Relaxed structures: P4/mmm PdHg(101) on I4/mmm OsAl2(001)

2 cells of PdHg(101) on 3 of OsAl2(001), with [010] along [010]; the film is strained by +3.9% and −2.7% in the plane and −0.8% along its normal. The learned potential PET-MAD placed the film on the substrate, for up to three pairs of terminations. DFT then relaxed up to 6 Å on each side of the interface, with the rest of the substrate held and the rest of the film rigid, and the same atoms of each slab alone.

The interface (36 Al, 10 Hg, 18 Os and 10 Pd atoms), relaxed in r2SCAN+rVV10:
74
Lattice="3.1491 0 0 0 9.4473 0 0 0 50.4" pbc="T T F"
Al 0.006 0.002 7.626
Al 0.006 3.151 7.626
Al 0.006 6.3 7.626
Os 1.58 1.575 8.942
Os 1.58 4.724 8.942
Os 1.58 7.873 8.942
Al 0.004 0.001 10.262
Al 0.004 3.15 10.262
Al 0.004 6.299 10.262
Al 1.576 1.575 11.741
Al 1.576 4.725 11.741
Al 1.576 7.874 11.741
Os 0 0 13.046
Os 0 3.149 13.046
Os 0 6.298 13.046
Al 1.575 1.575 14.383
Al 1.575 4.724 14.383
Al 1.575 7.873 14.383
Al 0 0 15.852
Al 0 3.149 15.852
Al 0 6.298 15.852
Os 1.575 1.575 17.189
Os 1.575 4.724 17.189
Os 1.575 7.873 17.189
Al 0 0 18.526
Al 0 3.149 18.526
Al 0 6.298 18.526
Al 1.575 1.575 19.994
Al 1.575 4.724 19.994
Al 1.575 7.873 19.994
Os 0 0 21.331
Os 0 3.149 21.331
Os 0 6.298 21.331
Al 1.575 1.575 22.668
Al 1.575 4.724 22.668
Al 1.575 7.873 22.668
Al 0 0 24.137
Al 0 3.149 24.137
Al 0 6.298 24.137
Os 1.575 1.575 25.474
Os 1.575 4.724 25.474
Os 1.575 7.873 25.474
Al 0 0.017 26.823
Al 0 3.148 26.822
Al 0 6.293 26.819
Al 1.574 1.597 28.326
Al 1.574 4.711 28.297
Al 1.574 7.88 28.26
Os 0 0 29.53
Os 0 6.314 29.494
Os 0 3.158 29.603
Al 1.574 1.544 31.035
Al 1.574 4.841 30.977
Al 1.574 7.847 30.956
Pd 3.148 6.452 32.446
Pd 3.148 1.943 32.943
Hg 1.573 8.914 33.437
Hg 1.573 4.277 33.549
Hg 1.573 6.674 35.538
Hg 1.573 1.915 35.552
Pd 3.148 4.327 35.832
Pd 3.148 9.04 35.792
Pd 3.148 1.61 38.05
Hg 1.573 3.972 38.05
Pd 3.148 6.334 38.05
Hg 1.573 8.696 38.05
Hg 1.57 1.268 40.352
Pd 3.145 3.607 40.376
Hg 1.57 5.991 40.352
Pd 3.145 8.331 40.376
Pd 3.146 0.965 42.595
Pd 3.146 5.689 42.595
Hg 1.569 3.347 42.877
Hg 1.569 8.07 42.877

The strained slab of P4/mmm PdHg(101) alone (10 Hg and 10 Pd atoms), relaxed in r2SCAN+rVV10:
20
Lattice="3.1491 0 0 0 9.4473 0 0 0 23.04" pbc="T T F"
Hg 1.571 0.036 6.713
Hg 1.571 4.76 6.713
Pd 3.145 2.408 7.006
Pd 3.146 7.132 7.006
Hg 1.572 2.067 9.23
Pd 3.147 4.449 9.182
Hg 1.572 6.791 9.23
Pd 3.146 9.173 9.182
Pd 3.148 1.719 11.517
Hg 1.573 4.081 11.517
Pd 3.148 6.443 11.517
Hg 1.573 8.804 11.517
Hg 1.571 1.376 13.819
Pd 3.145 3.716 13.843
Hg 1.571 6.1 13.819
Pd 3.145 8.439 13.843
Pd 3.146 1.074 16.062
Pd 3.146 5.797 16.062
Hg 1.569 3.455 16.344
Hg 1.569 8.179 16.344
